Relaxed point defects in AsSb3S4Br4 (P1)

Each is one defect in a periodic cell, named by the atoms that it adds and removes. Nearby atoms may have rearranged, and its site needn't be the most stable one. Unless it was free, the lattice is the bulk crystal's, which may come from another functional.

S in place of one As atom (As3Br16S17Sb12, charge -2, atomic moments summing to 0.6 μB), relaxed in r2SCAN+rVV10:
48
Lattice="-8.2396 -7.8412 0.0424 -8.3954 8.0039 0.0017 0.1044 -7.8977 -9.6557" pbc="T T T"
S -9.603 -7.756 -9.192
S -1.063 -7.768 -9.175
S -9.593 -3.797 -9.151
S -9.604 -11.674 -9.144
S -15.1 -7.063 -8.899
As -7.477 -7.59 -8.43
As -7.448 -3.539 -8.411
As -7.492 -11.564 -8.298
Br -4.142 -5.885 -7.966
Br -4.054 -9.826 -7.949
Br -12.467 -9.743 -7.893
Br -12.322 -5.704 -7.928
Br -8.345 -1.917 -6.605
Br -8.409 -5.913 -6.51
Br -0.268 -5.586 -6.521
Br -8.495 -9.658 -6.426
Sb -11.323 -7.773 -6.11
Sb -3.016 -7.791 -6.149
Sb -3.025 -3.87 -6.131
Sb -11.324 -3.795 -6.111
S -5.387 -7.84 -5.316
S -5.439 -3.896 -5.313
S -13.713 -3.801 -5.317
S -5.486 0.083 -5.348
S -2.76 -5.829 -4.352
S -2.811 -1.874 -4.352
S -11.048 -5.788 -4.332
S -11.08 -1.771 -4.345
Sb -13.422 -5.797 -3.586
Sb -5.113 -5.835 -3.576
Sb -5.176 -1.896 -3.575
Sb -13.418 -1.82 -3.55
Br -8.168 -3.807 -3.075
Br -8.212 0.102 -3.145
Br -8.184 3.947 -3.134
Br -8.022 -7.751 -2.935
Br -12.329 -3.789 -1.659
Br -4.024 -3.844 -1.683
Br -4.107 0.079 -1.699
Br -12.398 0.175 -1.65
Sb -9.318 -1.834 -1.289
Sb -9.32 2.188 -1.316
Sb -9.408 -5.84 -1.169
Sb -0.953 -1.795 -1.144
S -7.032 5.809 -0.383
S -6.959 -5.485 -0.28
S -7.062 -1.85 -0.275
S -7.06 1.994 -0.329

S in place of one Br atom (As4Br15S17Sb12, charge +1), loosely relaxed in r2SCAN+rVV10:
48
Lattice="-8.2396 -7.8412 0.0424 -8.3954 8.0039 0.0017 0.1044 -7.8977 -9.6557" pbc="T T T"
S -9.542 -7.737 -9.258
S -9.49 -11.577 -9.127
S -1.231 -7.686 -9.149
S -9.331 -4.258 -8.646
As -7.314 -11.221 -8.404
As -15.7 -7.167 -8.396
As -7.454 -7.194 -8.428
As -7.235 -3.234 -8.367
Br -4.142 -9.896 -7.973
Br -4.249 -5.926 -7.967
Br -12.511 -9.79 -7.929
Br -12.548 -5.833 -7.93
S -8.668 -5.524 -7.183
Br -8.277 -9.81 -6.552
Br -8.27 -1.873 -6.568
Br -8.408 2.077 -6.599
Sb -3.165 -7.823 -6.166
Sb -11.433 -7.737 -6.143
Sb -3.149 -3.895 -6.142
Sb -11.497 -3.769 -6.084
S -5.495 0.033 -5.255
S -5.475 -7.877 -5.225
S -5.471 -3.946 -5.231
S -13.807 -3.85 -5.205
S -2.714 -5.892 -4.382
S -11.017 -5.809 -4.37
S -2.758 -1.948 -4.409
S -11.104 -1.82 -4.363
Sb -5.015 -5.892 -3.455
Sb -13.334 -5.834 -3.492
Sb -5.06 -1.968 -3.497
Sb -13.417 -1.856 -3.466
Br -8.13 -3.922 -3.152
Br -8.209 0.162 -3.178
Br -8.181 4.042 -3.105
Br -8.197 -7.934 -3.038
Br -3.906 0.013 -1.65
Br -3.921 -3.929 -1.636
Br -12.266 -3.809 -1.611
Br -12.321 0.128 -1.617
Sb -9.252 2.117 -1.457
Sb -9.282 -1.722 -1.286
Sb -1.036 -1.591 -1.25
Sb -9.307 -5.517 -1.236
S -6.975 2.057 -0.469
S -6.981 -5.731 -0.367
S -6.963 -1.831 -0.394
S -7.115 6.149 -0.385

S in place of one Br atom (As4Br15S17Sb12, charge +3), relaxed in r2SCAN+rVV10:
48
Lattice="-8.2396 -7.8412 0.0424 -8.3954 8.0039 0.0017 0.1044 -7.8977 -9.6557" pbc="T T T"
S -1.278 -7.774 -9.277
S -9.479 -11.648 -9.203
S -9.562 -7.667 -9.194
S -9.609 -3.761 -9.246
As -7.374 -11.283 -8.407
As -15.823 -7.307 -8.399
As -7.438 -7.339 -8.421
As -7.498 -3.44 -8.438
Br -12.39 -9.84 -7.938
Br -4.036 -9.846 -7.926
Br -4.123 -5.865 -7.946
S -13.466 -5.831 -6.846
Br -8.589 2.009 -6.587
Br -8.254 -9.865 -6.525
Br -8.311 -5.891 -6.541
Br -8.464 -1.977 -6.54
Sb -3.043 -3.798 -6.288
Sb -2.953 -7.69 -6.181
Sb -11.249 -3.599 -6.125
Sb -11.183 -7.708 -5.909
S -13.707 -4.148 -5.677
S -5.427 0.35 -5.645
S -5.379 -7.817 -5.348
S -5.42 -3.911 -5.348
S -2.735 -5.852 -4.359
S -2.791 -1.853 -4.38
S -11.106 -1.832 -4.37
S -10.926 -5.776 -4.237
Sb -5.123 -5.864 -3.713
Sb -5.136 -2.144 -3.484
Sb -13.458 -1.587 -3.504
Sb -4.953 2.06 -3.239
Br -8.149 4.046 -3.163
Br -7.979 -7.896 -3.126
Br -7.997 -3.823 -3.109
Br -8.105 0.124 -3.123
Br -4.112 -3.702 -1.687
Br -12.482 -0.049 -1.681
Br -12.327 -3.854 -1.605
Br -4.098 0.128 -1.629
Sb -9.258 2.252 -1.401
Sb -9.166 -5.658 -1.293
Sb -0.946 -1.821 -1.343
Sb -9.248 -1.661 -1.288
S -6.91 -5.853 -0.293
S -6.974 -1.786 -0.319
S -7.017 2.168 -0.344
S -7.086 6.072 -0.333

S in place of one Br atom (As4Br15S17Sb12, charge -1), loosely relaxed in r2SCAN+rVV10:
48
Lattice="-8.2396 -7.8412 0.0424 -8.3954 8.0039 0.0017 0.1044 -7.8977 -9.6557" pbc="T T T"
S -9.523 -11.709 -9.152
S -1.218 -7.84 -9.199
S -9.611 -3.767 -9.188
S -9.51 -7.684 -9.139
As -15.632 -7.554 -8.621
As -7.4 -11.445 -8.368
As -7.409 -7.219 -8.267
As -7.583 -3.849 -8.118
Br -4.162 -5.898 -7.973
Br -4.16 -9.847 -7.943
Br -12.445 -9.733 -7.917
Br -12.541 -5.834 -7.943
S -8.203 -5.646 -6.791
Br -8.306 -9.872 -6.522
Br -8.411 -2.092 -6.474
Br -8.573 2.054 -6.513
Sb -3.028 -7.754 -6.157
Sb -11.414 -7.714 -6.162
Sb -3.043 -3.853 -6.126
Sb -11.448 -3.729 -6.134
S -5.394 -7.828 -5.286
S -5.414 -3.9 -5.291
S -13.789 -3.792 -5.265
S -5.496 0.057 -5.302
S -2.725 -5.845 -4.37
S -11.056 -5.748 -4.371
S -2.751 -1.898 -4.397
S -11.09 -1.812 -4.37
Sb -5.076 -5.868 -3.535
Sb -13.382 -5.774 -3.535
Sb -5.082 -1.92 -3.542
Sb -13.425 -1.801 -3.52
Br -8.2 -7.72 -3.208
Br -8.156 -3.897 -3.088
Br -8.126 0.091 -3.055
Br -8.132 4.072 -3.065
Br -3.976 -3.895 -1.663
Br -4.032 0.074 -1.683
Br -12.286 0.181 -1.678
Br -12.341 -3.777 -1.637
Sb -9.263 -5.763 -1.319
Sb -0.923 -1.839 -1.286
Sb -9.327 2.184 -1.273
Sb -9.272 -1.783 -1.19
S -6.968 -5.863 -0.394
S -7.05 6.318 -0.408
S -6.988 -1.966 -0.3
S -7.02 2.176 -0.322

S in place of one Br atom (As4Br15S17Sb12, charge +2, atomic moments summing to 0.7 μB), loosely relaxed in r2SCAN+rVV10:
48
Lattice="-8.2396 -7.8412 0.0424 -8.3954 8.0039 0.0017 0.1044 -7.8977 -9.6557" pbc="T T T"
S -1.308 -7.736 -9.284
S -9.506 -11.631 -9.193
S -9.543 -7.63 -9.188
S -9.566 -3.7 -9.218
As -7.394 -11.26 -8.415
As -7.412 -7.315 -8.409
As -15.8 -7.247 -8.447
As -7.458 -3.341 -8.426
Br -4.164 -5.907 -7.955
Br -12.38 -9.774 -7.86
Br -4.169 -9.784 -7.936
S -13.344 -6.432 -7.231
Br -8.331 -5.859 -6.555
Br -8.342 -1.897 -6.567
Br -8.474 2.013 -6.596
Br -8.318 -9.836 -6.544
Sb -3.046 -7.788 -6.239
Sb -11.278 -7.783 -6.098
Sb -3.051 -3.899 -6.129
Sb -11.429 -3.719 -6.058
S -5.498 0.365 -5.56
S -5.401 -7.881 -5.318
S -5.417 -3.979 -5.264
S -13.774 -3.797 -5.231
S -2.676 -5.896 -4.374
S -2.745 -1.952 -4.372
S -11.036 -1.873 -4.391
S -10.972 -5.713 -4.339
Sb -5.033 -6.016 -3.614
Sb -13.406 -1.796 -3.529
Sb -13.265 -5.666 -3.415
Sb -5.041 -2.175 -3.444
Br -8.064 -7.791 -3.119
Br -8.036 -3.811 -3.096
Br -8.123 0.135 -3.118
Br -8.105 4.082 -3.13
Br -12.281 0.107 -1.67
Br -4 0.125 -1.741
Br -12.372 -3.822 -1.594
Br -4.102 -3.752 -1.604
Sb -9.226 -5.632 -1.325
Sb -0.958 -1.76 -1.338
Sb -9.284 -1.65 -1.297
Sb -9.248 2.269 -1.349
S -6.992 2.145 -0.35
S -6.942 -5.794 -0.337
S -7.003 -1.768 -0.328
S -7.064 6.172 -0.341

Br in place of one Sb atom (As4Br17S16Sb11, charge +2), loosely relaxed in r2SCAN+rVV10:
48
Lattice="-8.2396 -7.8412 0.0424 -8.3954 8.0039 0.0017 0.1044 -7.8977 -9.6557" pbc="T T T"
S -1.243 -7.776 -9.164
S -9.538 -7.725 -9.172
S -9.536 -3.774 -9.163
S -9.612 -11.64 -9.143
As -7.321 -7.638 -8.695
As -15.744 -7.248 -8.37
As -7.436 -3.346 -8.405
As -7.512 -11.358 -8.332
Br -12.345 -5.872 -8.088
Br -4.196 -5.939 -8.006
Br -12.697 -9.677 -7.786
Br -4.493 -9.992 -7.718
Br -8.312 -1.916 -6.552
Br -8.43 2.078 -6.555
Br -8.303 -9.918 -6.489
Sb -11.323 -7.789 -6.336
Sb -11.268 -3.692 -6.234
Sb -3.17 -7.725 -6.143
Sb -3.175 -3.881 -6.081
Br -8.537 -5.818 -5.891
S -13.668 -3.988 -5.433
S -5.447 0.24 -5.401
S -5.47 -7.817 -5.215
S -5.503 -3.963 -5.217
S -10.417 -5.771 -4.7
S -2.741 -5.859 -4.357
S -11.056 -1.866 -4.395
S -2.752 -1.907 -4.418
Br -13.492 -5.795 -4.042
Sb -5.142 -5.891 -3.6
Sb -13.296 -1.88 -3.313
Sb -4.95 -1.914 -3.274
Br -8.278 0.046 -3.149
Br -8.204 4.06 -3.074
Br -8.029 -7.874 -2.982
Br -8.042 -3.749 -2.909
Br -12.347 -3.857 -1.726
Br -3.969 0.067 -1.73
Br -4.036 -3.727 -1.561
Br -12.33 -0.051 -1.606
Sb -9.426 -1.724 -1.379
Sb -0.989 -1.808 -1.307
Sb -9.276 2.22 -1.317
Sb -9.307 -5.685 -1.189
S -6.972 1.954 -0.478
S -6.992 -5.769 -0.29
S -7.079 -1.729 -0.325
S -7.089 6.111 -0.332

Br in place of one Sb atom (As4Br17S16Sb11, charge -2), loosely relaxed in r2SCAN+rVV10:
48
Lattice="-8.2396 -7.8412 0.0424 -8.3954 8.0039 0.0017 0.1044 -7.8977 -9.6557" pbc="T T T"
S -9.506 -11.406 -9.072
S -9.544 -7.691 -9.107
S -9.566 -3.776 -9.125
S -1.327 -8.077 -9.035
As -15.904 -7.333 -8.486
As -7.437 -11.197 -8.367
As -7.421 -7.387 -8.379
As -7.45 -3.446 -8.352
Br -4.101 -5.875 -7.956
Br -12.595 -5.781 -7.973
Br -12.506 -9.759 -7.902
Br -4.157 -9.828 -7.922
Br -8.518 2.053 -6.641
Br -8.271 -2.014 -6.483
Br -8.11 -9.773 -6.402
Br -8.337 -5.861 -6.441
Sb -3.065 -3.789 -6.152
Sb -3 -7.79 -6.121
Sb -11.428 -7.68 -6.099
Sb -11.45 -3.752 -6.105
S -5.35 -7.838 -5.297
S -5.403 -3.88 -5.307
S -13.789 -3.816 -5.264
S -5.529 0.106 -5.297
S -2.708 -5.825 -4.363
S -11.031 -1.828 -4.382
S -2.744 -1.842 -4.403
S -11.046 -5.765 -4.332
Sb -5.067 -5.865 -3.575
Sb -5.133 -1.908 -3.545
Sb -13.418 -1.812 -3.532
Sb -5.154 2.062 -3.519
Br -7.785 -8.322 -3.238
Br -7.879 -3.344 -3.223
Br -8.169 0.26 -3.103
Br -8.152 3.946 -3.06
Br -4.042 -3.87 -1.654
Br -4.068 0.106 -1.684
Br -9.237 -5.881 -1.615
Br -12.319 -3.793 -1.641
Br -12.383 0.192 -1.646
Sb -9.277 -1.827 -1.264
Sb -9.328 2.171 -1.263
Sb -0.976 -1.831 -1.238
S -7.34 -5.89 -0.567
S -6.982 -1.679 -0.273
S -7.032 2.09 -0.313
S -7.071 6.041 -0.302

Br in place of one Sb atom (As4Br17S16Sb11, charge -4), relaxed in r2SCAN+rVV10:
48
Lattice="-8.2396 -7.8412 0.0424 -8.3954 8.0039 0.0017 0.1044 -7.8977 -9.6557" pbc="T T T"
S -9.362 -3.916 -9.395
S -9.492 -7.61 -9.276
S -1.194 -7.707 -9.076
S -9.533 -11.736 -9.038
As -7.368 -3.35 -8.517
As -7.378 -11.39 -8.365
As -15.703 -7.199 -8.368
As -7.439 -7.497 -8.305
Br -3.984 -9.55 -8.151
Br -12.442 -9.983 -7.997
Br -12.65 -5.832 -8.012
Br -4.052 -5.884 -7.846
Br -8.281 -5.919 -6.553
Br -8.378 -2.036 -6.624
Br -8.421 -9.841 -6.529
Br -8.327 2.049 -6.468
Sb -3.041 -7.887 -6.148
Sb -11.463 -3.894 -6.124
Sb -3.115 -3.759 -6.077
Sb -11.5 -7.59 -6.048
S -13.822 -3.491 -5.641
S -5.589 -0.127 -5.433
S -5.336 -7.865 -5.192
S -5.405 -3.919 -5.16
S -11.201 -5.707 -4.454
S -11.028 -1.956 -4.4
S -2.788 -1.764 -4.374
S -2.613 -5.864 -4.31
Sb -13.393 -2.065 -3.677
Sb -5.121 -1.655 -3.569
Sb -4.884 -5.859 -3.399
Br -8.522 4.664 -3.294
Br -8.245 -0.374 -3.201
Br -6.313 2.321 -3.225
Br -8.157 -7.701 -2.974
Br -8.178 -3.949 -3.02
Sb -8.469 2.112 -1.785
Br -3.848 0.065 -1.712
Br -3.874 -3.913 -1.587
Br -12.036 -3.716 -1.574
Br -12.254 0.113 -1.634
Sb -9.41 -5.719 -1.234
Sb -1.122 -1.861 -1.241
Sb -9.472 -1.811 -1.116
S -7.111 6.174 -0.397
S -7.027 -5.717 -0.306
S -7.064 -1.954 -0.305
S -6.659 1.83 -0.149

Br in place of one Sb atom (As4Br17S16Sb11, charge +1, atomic moments summing to 0.7 μB), loosely relaxed in r2SCAN+rVV10:
48
Lattice="-8.2396 -7.8412 0.0424 -8.3954 8.0039 0.0017 0.1044 -7.8977 -9.6557" pbc="T T T"
S -9.526 -7.672 -9.162
S -9.521 -3.815 -9.151
S -9.589 -11.653 -9.119
S -1.195 -7.77 -9.142
As -7.3 -7.615 -8.702
As -15.69 -7.234 -8.37
As -7.424 -3.362 -8.388
As -7.491 -11.334 -8.327
Br -4.194 -9.763 -8.032
Br -12.503 -5.858 -7.972
Br -4.174 -5.892 -8.021
Br -12.641 -9.715 -7.831
Br -8.329 -1.936 -6.564
Br -8.33 -9.874 -6.518
Br -8.363 2.082 -6.549
Sb -11.363 -7.801 -6.284
Sb -3.138 -7.747 -6.178
Sb -11.459 -3.624 -6.249
Sb -3.175 -3.901 -6.074
Br -8.674 -5.801 -5.818
S -13.799 -3.608 -5.441
S -5.485 0.051 -5.352
S -5.449 -7.82 -5.272
S -5.489 -3.959 -5.188
S -10.591 -5.759 -4.667
S -2.722 -5.857 -4.355
S -2.715 -1.922 -4.404
S -11.054 -1.818 -4.42
Br -5.38 1.783 -4.012
Sb -5.097 -5.95 -3.57
Sb -13.332 -1.958 -3.415
Sb -4.91 -1.947 -3.265
Br -8.321 -0.01 -3.136
Br -8.175 4.097 -3.066
Br -8.044 -7.876 -2.971
Br -8.091 -3.733 -2.894
Br -12.309 -3.883 -1.806
Br -3.981 -3.832 -1.578
Br -3.853 -0.075 -1.62
Br -12.248 0.072 -1.635
Sb -9.479 -1.713 -1.358
Sb -0.976 -1.816 -1.282
Sb -9.271 2.215 -1.31
Sb -9.316 -5.696 -1.172
S -6.941 1.942 -0.511
S -6.983 -5.749 -0.299
S -7.101 -1.721 -0.326
S -7.066 6.091 -0.311

Br in place of one Sb atom (As4Br17S16Sb11, charge -1, atomic moments summing to 0.7 μB), relaxed in r2SCAN+rVV10:
48
Lattice="-8.2396 -7.8412 0.0424 -8.3954 8.0039 0.0017 0.1044 -7.8977 -9.6557" pbc="T T T"
S -9.546 -7.681 -9.169
S -9.493 -11.409 -9.122
S -9.59 -3.771 -9.134
S -1.299 -8.03 -9.018
As -7.373 -11.164 -8.429
As -7.435 -7.345 -8.425
As -7.467 -3.449 -8.379
As -7.628 0.344 -8.346
Br -4.163 -5.894 -7.967
Br -12.63 -5.83 -7.99
Br -12.473 -9.799 -7.937
Br -4.22 -9.845 -7.941
Br -8.495 2.004 -6.604
Br -8.214 -9.829 -6.494
Br -8.331 -5.892 -6.48
Br -8.338 -2.029 -6.5
Sb -3.088 -7.795 -6.157
Sb -11.418 -7.713 -6.123
Sb -11.477 -3.778 -6.134
Sb -3.087 -3.829 -6.147
S -5.42 -7.862 -5.273
S -5.419 -3.878 -5.292
S -5.501 0.074 -5.275
S -13.793 -3.854 -5.241
S -2.757 -5.859 -4.374
S -11.014 -5.776 -4.352
S -2.736 -1.877 -4.42
S -11.096 -1.847 -4.396
Sb -5.102 -5.886 -3.553
Sb -5.101 -1.923 -3.533
Sb -13.436 -1.845 -3.517
Sb -5.098 2.036 -3.485
Br -7.956 -3.316 -3.302
Br -7.966 -8.093 -3.158
Br -8.175 0.273 -3.123
Br -8.18 4.012 -3.083
Br -4.025 -3.895 -1.654
Br -3.958 0.105 -1.683
Br -12.374 0.154 -1.673
Br -12.264 -3.806 -1.643
Sb -9.24 -1.746 -1.419
Br -8.961 -5.657 -1.292
Sb -9.365 2.233 -1.287
Sb -1.006 -1.779 -1.227
S -6.963 -1.685 -0.35
S -7.06 -5.938 -0.31
S -7.055 2.14 -0.343
S -7.084 6.068 -0.306

Br in place of one Sb atom (As4Br17S16Sb11, charge -3, atomic moments summing to 0.7 μB), loosely relaxed in r2SCAN+rVV10:
48
Lattice="-8.2396 -7.8412 0.0424 -8.3954 8.0039 0.0017 0.1044 -7.8977 -9.6557" pbc="T T T"
S -9.378 -7.517 -9.404
S -9.38 -3.919 -9.409
S -9.521 -11.687 -9.062
S -1.255 -7.735 -9.067
As -7.306 -7.387 -8.45
As -7.352 -3.351 -8.53
As -7.368 -11.363 -8.399
As -15.757 -7.226 -8.339
Br -12.436 -10.028 -8.011
Br -4.175 -9.695 -7.967
Br -12.673 -5.789 -7.955
Br -4.094 -5.936 -7.852
Br -8.193 -5.908 -6.653
Br -8.357 -9.73 -6.634
Br -8.431 -2.09 -6.643
Br -8.402 2.066 -6.499
Sb -3.087 -7.898 -6.084
Sb -11.498 -7.638 -6.072
Sb -3.109 -3.793 -6.104
Sb -11.485 -3.956 -6.003
S -5.574 -0.214 -5.483
S -13.873 -3.582 -5.345
S -5.404 -3.953 -5.184
S -5.37 -7.873 -5.121
S -11.11 -5.803 -4.437
S -2.751 -1.79 -4.411
S -2.623 -5.894 -4.31
S -11.039 -1.937 -4.324
Sb -5.089 -1.708 -3.584
Br -6.297 2.31 -3.472
Sb -4.908 -5.841 -3.415
Sb -13.34 -1.959 -3.396
Br -8.439 4.701 -3.265
Br -8.149 -0.339 -3.219
Br -8.194 -7.674 -2.967
Br -8.212 -3.965 -3.024
Br -3.901 0.026 -1.68
Sb -8.632 2.206 -1.697
Br -3.836 -3.905 -1.592
Br -12.099 -3.743 -1.598
Br -12.241 0.139 -1.553
Sb -1.123 -1.818 -1.267
Sb -9.429 -5.73 -1.197
Sb -9.368 -1.808 -1.238
S -7.013 -1.972 -0.376
S -7.123 6.207 -0.382
S -7.054 -5.757 -0.288
S -6.613 2.016 -0.319

Br in place of one As atom (As3Br17S16Sb12, charge +2), relaxed in r2SCAN+rVV10:
48
Lattice="-8.2396 -7.8412 0.0424 -8.3954 8.0039 0.0017 0.1044 -7.8977 -9.6557" pbc="T T T"
S -1.893 -7.87 -9.595
S -9.607 -3.73 -9.212
S -9.478 -11.678 -9.147
S -9.515 -7.672 -9.117
Br -15.723 -7.338 -8.499
As -7.355 -11.274 -8.361
As -7.362 -7.288 -8.378
As -7.5 -3.381 -8.42
Br -12.445 -9.775 -7.973
Br -12.429 -5.778 -7.95
Br -4.276 -10.002 -7.854
Br -4.299 -5.756 -7.87
Br -8.288 -5.815 -6.553
Br -8.364 -1.838 -6.65
Br -8.24 -9.915 -6.515
Br -8.421 1.951 -6.505
Sb -3.129 -3.804 -6.252
Sb -11.422 -3.774 -6.193
Sb -3.076 -7.797 -6.083
Sb -11.356 -7.702 -6.15
S -5.47 0.067 -5.361
S -5.455 -3.816 -5.257
S -5.415 -7.857 -5.237
S -13.75 -3.896 -5.225
S -2.671 -5.863 -4.409
S -2.701 -1.861 -4.404
S -11.036 -1.792 -4.385
S -10.963 -5.834 -4.348
Sb -13.307 -5.761 -3.599
Sb -5.04 -1.924 -3.649
Sb -4.982 -5.888 -3.502
Sb -13.345 -1.799 -3.484
Br -8.121 -7.839 -3.103
Br -8.139 0.084 -3.058
Br -8.097 4.049 -3.071
Br -7.985 -3.923 -3
Br -3.968 -3.923 -1.66
Br -12.256 -3.778 -1.645
Br -12.344 0.165 -1.623
Sb -1.054 -1.926 -1.514
Sb -9.353 -5.598 -1.367
Sb -9.342 2.201 -1.264
Sb -9.293 -1.664 -1.222
Br -3.908 0.05 -1.076
S -7.004 -5.946 -0.374
S -7.177 6.191 -0.373
S -6.992 -1.81 -0.294
S -7.028 2.155 -0.343

Br in place of one As atom (As3Br17S16Sb12, charge -2), relaxed in r2SCAN+rVV10:
48
Lattice="-8.2396 -7.8412 0.0424 -8.3954 8.0039 0.0017 0.1044 -7.8977 -9.6557" pbc="T T T"
S -1.337 -7.857 -9.239
S -9.581 -7.761 -9.176
S -9.633 -11.674 -9.12
S -9.582 -3.787 -9.14
Br -14.816 -7.072 -8.844
As -7.45 -7.56 -8.439
As -7.435 -3.489 -8.426
As -7.54 -11.544 -8.255
Br -4.183 -5.892 -7.964
Br -4.066 -9.868 -7.904
Br -12.499 -9.715 -7.899
Br -12.152 -5.62 -7.866
Br -8.313 -1.864 -6.617
Br -8.373 -5.938 -6.483
Br -0.292 -5.64 -6.523
Br -8.379 -9.782 -6.434
Sb -3.013 -7.771 -6.153
Sb -11.316 -7.727 -6.082
Sb -3.066 -3.857 -6.143
Sb -11.246 -3.747 -6.055
S -5.484 0.125 -5.378
S -5.389 -7.84 -5.322
S -5.464 -3.914 -5.345
S -13.66 -3.773 -5.31
S -2.773 -5.805 -4.367
S -2.831 -1.882 -4.357
S -11.051 -5.797 -4.293
S -11.059 -1.713 -4.306
Sb -13.446 -5.779 -3.587
Sb -5.129 -5.836 -3.599
Sb -5.205 -1.895 -3.603
Sb -13.401 -1.802 -3.547
Br -8.173 3.9 -3.158
Br -8.197 0.105 -3.122
Br -8.145 -3.801 -3.047
Br -8.069 -7.769 -2.948
Br -12.336 -3.785 -1.66
Br -4.059 -3.815 -1.698
Br -4.223 0.049 -1.747
Br -12.334 0.215 -1.684
Sb -9.315 -1.867 -1.263
Sb -9.314 2.178 -1.322
Sb -1.023 -1.835 -1.165
Sb -9.449 -5.957 -1.115
S -7.003 -5.464 -0.421
S -7.066 5.801 -0.44
S -7.054 2.008 -0.324
S -7.061 -1.866 -0.237

Br in place of one As atom (As3Br17S16Sb12, charge -4), loosely relaxed in r2SCAN+rVV10:
48
Lattice="-8.2396 -7.8412 0.0424 -8.3954 8.0039 0.0017 0.1044 -7.8977 -9.6557" pbc="T T T"
S -9.545 -11.69 -9.196
S -1.194 -7.82 -9.205
S -9.659 -7.728 -9.199
S -9.558 -3.724 -9.149
As -7.328 -11.699 -8.661
As -7.557 -7.578 -8.42
As -7.418 -3.392 -8.436
Br -14.612 -7.511 -7.993
Br -12.227 -5.441 -8.004
Br -12.354 -10.026 -7.913
Br -4.095 -9.83 -7.878
Br -4.132 -5.804 -7.912
Br -8.462 -1.971 -6.558
Br -8.572 -9.649 -6.461
Br -8.428 -5.892 -6.539
Br -0.443 -5.667 -6.526
Sb -11.478 -7.871 -6.137
Sb -2.918 -3.947 -6.129
Sb -11.333 -3.82 -6.131
Sb -3.005 -7.788 -6.036
S -5.426 -7.809 -5.288
S -5.411 -3.872 -5.258
S -13.715 -3.816 -5.289
S -5.609 0.005 -5.242
S -11.087 -5.902 -4.384
S -2.764 -5.882 -4.268
S -2.807 -1.787 -4.344
S -11.122 -1.677 -4.273
Sb -5.131 -5.791 -3.559
Sb -5.188 1.997 -3.57
Sb -5.156 -1.886 -3.491
Sb -13.456 -1.794 -3.53
Br -8.349 -3.617 -3.272
Br -8.183 3.907 -3.161
Br -8.245 0.142 -3.15
Br -7.993 -7.754 -2.996
Br -12.304 -3.775 -1.671
Br -3.907 -3.894 -1.637
Br -4.153 0.108 -1.609
Br -12.507 0.163 -1.566
Sb -9.357 -1.873 -1.366
Sb -9.329 2.19 -1.288
Sb -1.002 -1.767 -1.153
Sb -9.286 -5.915 -1.138
S -6.957 -5.373 -0.547
S -7.046 5.871 -0.455
S -7.083 -1.799 -0.372
S -7.074 1.989 -0.311

Br in place of one As atom (As3Br17S16Sb12, charge +1, atomic moments summing to 0.8 μB), loosely relaxed in r2SCAN+rVV10:
48
Lattice="-8.2396 -7.8412 0.0424 -8.3954 8.0039 0.0017 0.1044 -7.8977 -9.6557" pbc="T T T"
S -1.691 -7.823 -9.554
S -9.536 -11.686 -9.158
S -9.589 -3.763 -9.214
S -9.53 -7.7 -9.13
Br -15.623 -7.148 -8.538
As -7.449 -3.405 -8.474
As -7.389 -7.338 -8.384
As -7.428 -11.35 -8.334
Br -12.454 -9.786 -7.943
Br -12.393 -5.756 -7.949
Br -4.227 -9.999 -7.837
Br -4.296 -5.753 -7.843
Br -8.372 -1.776 -6.743
Br -8.28 -9.857 -6.53
Br -8.301 -5.884 -6.538
Br -8.646 2.226 -6.295
Sb -11.372 -7.736 -6.16
Sb -11.384 -3.769 -6.172
Sb -3.098 -3.844 -6.189
Sb -3.042 -7.774 -6.064
S -5.493 0.072 -5.371
S -5.404 -7.868 -5.242
S -13.73 -3.908 -5.243
S -5.472 -3.806 -5.247
S -2.76 -5.852 -4.351
S -11.041 -1.78 -4.367
S -2.712 -1.847 -4.384
S -10.976 -5.863 -4.346
Sb -13.323 -5.78 -3.621
Sb -5.049 -1.927 -3.633
Sb -5.091 -5.887 -3.505
Sb -13.354 -1.807 -3.471
Br -8.186 3.97 -3.164
Br -8.074 -7.839 -3.096
Br -8.074 -3.845 -3.086
Br -8.151 0.062 -3.073
Br -4.005 -3.924 -1.67
Br -12.244 -3.78 -1.652
Br -12.41 0.161 -1.622
Sb -0.942 -1.966 -1.472
Sb -9.329 -5.616 -1.388
Sb -9.344 2.185 -1.28
Sb -9.293 -1.703 -1.231
Br -3.747 0.039 -1.024
S -7.072 5.965 -0.479
S -6.964 -5.745 -0.423
S -7.034 2.114 -0.35
S -7.003 -1.879 -0.284

Br in place of one As atom (As3Br17S16Sb12, charge -1, atomic moments summing to 0.7 μB), loosely relaxed in r2SCAN+rVV10:
48
Lattice="-8.2396 -7.8412 0.0424 -8.3954 8.0039 0.0017 0.1044 -7.8977 -9.6557" pbc="T T T"
S -9.585 -7.753 -9.169
S -1.214 -7.846 -9.231
S -9.613 -3.839 -9.159
S -9.631 -11.65 -9.139
Br -15.036 -7.155 -8.85
As -7.426 -7.576 -8.471
As -7.473 -3.596 -8.394
As -7.561 -11.502 -8.207
Br -4.164 -5.884 -7.953
Br -4.065 -9.819 -7.94
Br -12.492 -9.716 -7.899
Br -12.303 -5.684 -7.928
Br -8.35 -1.925 -6.627
Br -8.383 -9.766 -6.462
Br -8.406 -5.936 -6.493
Br -0.277 -5.58 -6.542
Sb -3.033 -7.765 -6.138
Sb -11.345 -7.708 -6.121
Sb -3.069 -3.84 -6.132
Sb -11.315 -3.737 -6.098
S -5.393 -7.838 -5.299
S -5.459 -3.859 -5.291
S -13.709 -3.792 -5.3
S -5.483 0.111 -5.335
S -2.767 -5.805 -4.36
S -2.777 -1.86 -4.364
S -11.034 -5.764 -4.332
S -11.071 -1.766 -4.333
Sb -13.398 -5.771 -3.562
Sb -5.108 -5.831 -3.563
Sb -5.126 -1.882 -3.565
Sb -13.412 -1.816 -3.537
Br -8.214 3.945 -3.153
Br -8.207 0.099 -3.149
Br -8.118 -3.847 -3.015
Br -8.05 -7.776 -2.929
Br -4.015 -3.838 -1.672
Br -4.033 0.11 -1.661
Br -12.375 0.195 -1.658
Br -12.317 -3.78 -1.648
Sb -9.333 2.144 -1.344
Sb -9.392 -5.823 -1.22
Sb -9.328 -1.805 -1.249
Sb -9.357 6.08 -1.198
S -6.988 -5.453 -0.423
S -7.058 2.004 -0.354
S -7.053 5.733 -0.4
S -7.062 -1.809 -0.254
